Relaxed surfaces of TeY2Na2B2O10 (P21/c)

Miller indices refer to the conventional cell with roughly a = 6.3 Å, b = 10.0 Å, c = 6.7 Å, beta = 104.1°. A slab's termination, or an adsorbate's site, needn't be the most stable one. Unless it was free, the lattice is the bulk crystal's, which may come from another functional.

A (010) slab (8 B, 8 Na, 40 O, 4 Te and 8 Y atoms), relaxed in r2SCAN:
68
Lattice="6.2891 0 0 -1.6379 6.5396 0 0 0 33.7432" pbc="T T F"
O 2.523 2.983 7.622
O -1.249 5.287 7.939
Y 4.641 3.109 8.003
O 5.031 0.95 8.298
B 1.53 2.429 8.349
Na 1.261 5.397 8.275
O 1.607 1.061 8.694
O 0.476 3.184 8.796
Te -1.611 6.533 9.305
O 3.097 5.473 9.968
O 4.148 3.308 10.11
Na 3.452 0.96 10.488
B 3.115 4.16 10.461
O -0.399 5.65 10.519
O -0.267 1.158 10.834
Y -0.041 3.42 11.1
O 2.103 3.742 11.228
O 2.926 0.399 12.638
Y 0.746 0.148 12.68
O 5.125 4.424 12.897
O 0.393 2.377 13.233
B 3.948 0.852 13.386
Na 2.609 4.362 13.361
O 5.003 0.067 13.762
O 3.896 2.204 13.806
Te 5.463 3.273 14.388
O 0.737 4.342 14.979
O -0.37 6.481 14.977
B 0.682 5.704 15.371
Na 2.042 2.156 15.489
O 4.232 4.164 15.532
O -0.481 2.124 15.876
Y 3.89 6.398 16.034
O 1.705 6.17 16.112
O 2.524 2.9 17.631
Y 4.709 3.128 17.709
O -1.3 5.394 17.867
O 5.051 0.895 18.211
Na 1.223 5.426 18.254
B 1.501 2.434 18.372
O 1.556 1.072 18.764
O 0.449 3.211 18.766
Te 6.282 0.003 19.355
O 3.077 5.473 19.937
O 4.184 3.337 19.982
Na 3.428 1.092 20.382
B 3.129 4.121 20.357
O -0.426 5.647 20.51
O 5.944 1.154 20.846
Y -0.072 3.418 21.063
O 2.107 3.668 21.105
O 2.922 0.472 22.515
Y 0.778 0.15 22.643
O -1.086 4.427 22.909
O 0.419 2.38 23.224
B 3.934 0.89 23.282
Na 2.633 4.23 23.255
O 4.967 0.038 23.634
O 3.916 2.203 23.775
Te -0.792 3.263 24.439
O -0.343 6.454 24.947
O 0.788 4.331 25.049
O 4.212 4.22 25.445
B 0.711 5.698 25.394
Na 2.08 2.127 25.469
Y 3.822 6.379 25.74
O -0.43 2.017 25.804
O 1.704 6.253 26.121

A (100) slab (8 B, 8 Na, 40 O, 4 Te and 8 Y atoms), relaxed in r2SCAN:
68
Lattice="6.7416 0 0 0 9.9689 0 0 0 27.2861" pbc="T T F"
O 1.249 6.157 8.095
O 4.619 8.796 8.095
Na 1.579 0.859 8.302
Na 4.95 4.125 8.302
B 4.758 0.038 8.651
B 1.387 4.947 8.651
O 6.024 0.642 8.911
O 2.654 4.342 8.911
O 3.65 0.614 9.252
O 0.279 4.37 9.252
O 4.488 6.149 9.672
O 1.117 8.804 9.672
Y 6.695 6.749 9.827
Y 3.325 8.204 9.827
O 1.196 1.473 10.555
O 4.567 3.512 10.555
Te 6.716 0.013 10.673
Te 3.346 4.972 10.673
O 2.122 6.428 10.784
O 5.493 8.526 10.784
Y 3.345 1.637 11.312
Y 6.716 3.347 11.312
O 5.581 1.188 11.63
O 2.211 3.796 11.63
O 6.366 5.622 11.775
O 2.996 9.331 11.775
O 4.049 5.553 12.423
O 0.678 9.401 12.423
B 5.385 5.96 12.668
B 2.014 8.993 12.668
Na 1.575 6.139 13.16
Na 4.946 8.814 13.16
O 2.964 1.677 13.496
O 6.334 3.308 13.496
O 5.621 6.661 13.79
O 2.25 8.292 13.79
Na 0.267 1.155 14.127
Na 3.638 3.83 14.127
B 3.199 0.976 14.618
B 6.57 4.009 14.618
O 4.535 0.568 14.863
O 1.165 4.416 14.863
O 2.218 0.638 15.511
O 5.589 4.347 15.511
O 3.003 6.173 15.656
O 6.374 8.78 15.656
Y 5.239 6.622 15.974
Y 1.868 8.331 15.974
O 6.462 1.443 16.502
O 3.091 3.541 16.502
Te 1.868 4.997 16.613
Te 5.239 9.956 16.613
O 0.647 6.457 16.731
O 4.018 8.496 16.731
Y 1.889 1.764 17.459
Y 5.26 3.22 17.459
O 4.097 1.165 17.614
O 0.726 3.819 17.614
O 4.934 5.599 18.034
O 1.564 9.355 18.034
O 2.56 5.627 18.375
O 5.931 9.326 18.375
B 3.826 5.022 18.635
B 0.456 9.931 18.635
Na 0.264 5.844 18.984
Na 3.635 9.109 18.984
O 0.594 1.173 19.192
O 3.965 3.812 19.192
